Relaxed crystal structures

YCrOSe2 (C2/m), relaxed in r2SCAN:
{"group": "C2/m", "cell": {"a": 11.591, "b": 3.738, "c": 8.13, "beta": 91.81}, "sites": [["Y", "4i", 0.2283, 0, 0.3115], ["Cr", "2a", 0, 0, 0], ["Cr", "2d", 0, 0.5, 0.5], ["O", "4i", 0.3328, 0, 0.5585], ["Se", "4i", 0.0523, 0, 0.7017], ["Se", "4i", 0.3564, 0, 0.9638]]}

Sr2CrWO6 (Fm-3m), relaxed in r2SCAN:
{"group": "Fm-3m", "cell": {"a": 7.83}, "sites": [["Sr", "8c", 0.25, 0.25, 0.25], ["Cr", "4a", 0, 0, 0], ["W", "4b", 0.5, 0.5, 0.5], ["O", "24e", 0.2512, 0, 0]]}

Sr2CrMoO6 (Fm-3m), relaxed in r2SCAN:
{"group": "Fm-3m", "cell": {"a": 7.817}, "sites": [["Sr", "8c", 0.25, 0.25, 0.25], ["Cr", "4a", 0, 0, 0], ["Mo", "4b", 0.5, 0.5, 0.5], ["O", "24e", 0.2506, 0, 0]]}

Ca2CrWO6 (C2/m), relaxed in r2SCAN:
{"group": "I2/m", "cell": {"a": 5.458, "b": 5.441, "c": 7.624, "beta": 89.85}, "sites": [["Ca", "4i", 0.5132, 0, 0.2508], ["Cr", "2a", 0, 0, 0], ["W", "2c", 0.5, 0.5, 0], ["O", "4i", 0.0847, 0, 0.252], ["O", "8j", 0.2512, 0.2504, 0.9541]]}

Na2CrOsO6 (R-3), relaxed in r2SCAN:
{"group": "R-3", "cell": {"a": 5.308, "c": 12.997}, "sites": [["Na", "6c", 0, 0, 0.2501], ["Cr", "3a", 0, 0, 0], ["Os", "3b", 0, 0, 0.5], ["O", "18f", 0.5539, 0.9947, 0.2491]]}

La2NiCrO6 (P-1), relaxed in r2SCAN:
{"group": "P-1", "cell": {"a": 5.408, "b": 5.451, "c": 5.474, "alpha": 60.33, "beta": 60.99, "gamma": 89.85}, "sites": [["La", "2i", 0.2447, 0.7447, 0.5039], ["Ni", "1a", 0, 0, 0], ["Cr", "1e", 0.5, 0.5, 0], ["O", "2i", 0.2069, 0.2957, 0.0136], ["O", "2i", 0.2293, 0.2985, 0.4909], ["O", "2i", 0.3308, 0.8132, 0.9382]]}

Ca2CrWO6 (P21/c), relaxed in r2SCAN:
{"group": "P2_1/c", "cell": {"a": 5.373, "b": 5.478, "c": 9.34, "beta": 124.96}, "sites": [["Ca", "4e", 0.2394, 0.0455, 0.7487], ["Cr", "2a", 0, 0, 0], ["W", "2d", 0.5, 0, 0.5], ["O", "4e", 0.1688, 0.2066, 0.461], ["O", "4e", 0.2543, 0.7104, 0.459], ["O", "4e", 0.3283, 0.0186, 0.2513]]}

Ca2GaTaO6 (R-3), relaxed in r2SCAN:
{"group": "R-3", "cell": {"a": 5.481, "c": 13.314}, "sites": [["Ca", "6c", 0, 0, 0.2486], ["Ga", "3a", 0, 0, 0], ["Ta", "3b", 0, 0, 0.5], ["O", "18f", 0.5745, 1.0002, 0.2502]]}

Sr2CrMoO6 (Fm-3m), relaxed in HSE06:
{"group": "Fm-3m", "cell": {"a": 7.821}, "sites": [["Sr", "8c", 0.25, 0.25, 0.25], ["Cr", "4a", 0, 0, 0], ["Mo", "4b", 0.5, 0.5, 0.5], ["O", "24e", 0.2509, 0, 0]]}

LiCr2O4 (P2/m), relaxed in r2SCAN:
{"group": "P2/m", "cell": {"a": 4.636, "b": 2.873, "c": 4.636, "beta": 91.52}, "sites": [["Li", "1d", 0.5, 0, 0], ["Cr", "1a", 0, 0, 0], ["Cr", "1h", 0.5, 0.5, 0.5], ["O", "2m", 0.2828, 0, 0.3238], ["O", "2n", 0.2305, 0.5, 0.8327]]}
